Relaxed point defects in Sr2Pt7Ga12 (P-6)

Each is one defect in a periodic cell, named by the atoms that it adds and removes. Nearby atoms may have rearranged, and its site needn't be the most stable one. Unless it was free, the lattice is the bulk crystal's, which may come from another functional.

One interstitial Ar atom (ArGa48Pt28Sr8), relaxed in r2SCAN with the lattice free:
85
Lattice="5.0689 8.7797 0 5.0689 -8.7797 0 0 0 -16.98" pbc="T T T"
Ga 3.874 -6.453 -14.871
Sr 5.06 -2.936 -14.871
Ga 8.699 -2.205 -14.871
Ga 2.607 -0.15 -14.871
Ga 5.262 0.13 -14.871
Pt 7.663 0.104 -14.871
Pt 1.322 2.069 -14.871
Ar 5.06 2.917 -14.871
Ga 2.545 4.137 -14.871
Ga 7.373 4.486 -14.871
Pt 6.195 6.578 -14.871
Ga 5.65 -5.34 -12.679
Ga 2.683 -2.244 -12.679
Ga 6.848 -1.223 -12.679
Sr 10.129 -0.009 -12.692
Ga 7.168 1.541 -12.66
Ga 2.815 1.78 -12.66
Ga 5.198 5.431 -12.66
Pt 3.118 -4.898 -12.628
Pt 7.731 -3.636 -12.628
Pt 4.331 -0.273 -12.628
Pt 5.06 2.917 -11.999
Ga 3.87 -6.371 -10.555
Sr 5.06 -2.936 -10.562
Ga 8.63 -2.249 -10.555
Ga 2.68 -0.187 -10.555
Pt 7.67 0.08 -10.571
Pt 1.298 2.076 -10.571
Pt 6.212 6.596 -10.571
Ga 5.282 0.892 -10.493
Ga 3.195 3.738 -10.493
Ga 6.703 4.122 -10.493
Ga 5.635 -5.325 -8.473
Ga 2.704 -2.239 -8.473
Ga 6.842 -1.244 -8.473
Ga 7.224 1.538 -8.467
Ga 2.783 1.733 -8.467
Ga 5.173 5.481 -8.467
Pt 3.088 -4.865 -8.43
Pt 7.717 -3.679 -8.43
Pt 4.375 -0.263 -8.43
Sr 10.129 -0.009 -8.45
Pt 5.06 2.917 -8.352
Ga 3.879 -6.361 -6.381
Sr 5.06 -2.936 -6.381
Ga 8.617 -2.246 -6.381
Ga 2.684 -0.2 -6.381
Pt 7.632 0.082 -6.381
Ga 5.283 1.046 -6.381
Pt 1.318 2.107 -6.381
Ga 3.328 3.66 -6.381
Ga 6.569 4.046 -6.381
Pt 6.229 6.563 -6.381
Pt 5.06 2.917 -4.41
Ga 5.635 -5.325 -4.289
Pt 3.088 -4.865 -4.332
Pt 7.717 -3.679 -4.332
Ga 2.704 -2.239 -4.289
Ga 6.842 -1.244 -4.289
Pt 4.375 -0.263 -4.332
Sr 10.129 -0.009 -4.312
Ga 7.224 1.538 -4.295
Ga 2.783 1.733 -4.295
Ga 5.173 5.481 -4.295
Ga 5.282 0.892 -2.27
Ga 3.195 3.738 -2.27
Ga 6.703 4.122 -2.27
Ga 3.87 -6.371 -2.207
Sr 5.06 -2.936 -2.2
Ga 8.63 -2.249 -2.207
Ga 2.68 -0.187 -2.207
Pt 7.67 0.08 -2.192
Pt 1.298 2.076 -2.192
Pt 6.212 6.596 -2.192
Pt 5.06 2.917 -0.764
Ga 5.65 -5.34 -0.083
Pt 3.118 -4.898 -0.135
Pt 7.731 -3.636 -0.135
Ga 2.683 -2.244 -0.083
Ga 6.848 -1.223 -0.083
Pt 4.331 -0.273 -0.135
Sr 10.129 -0.009 -0.071
Ga 7.168 1.541 -0.102
Ga 2.815 1.78 -0.102
Ga 5.198 5.431 -0.102
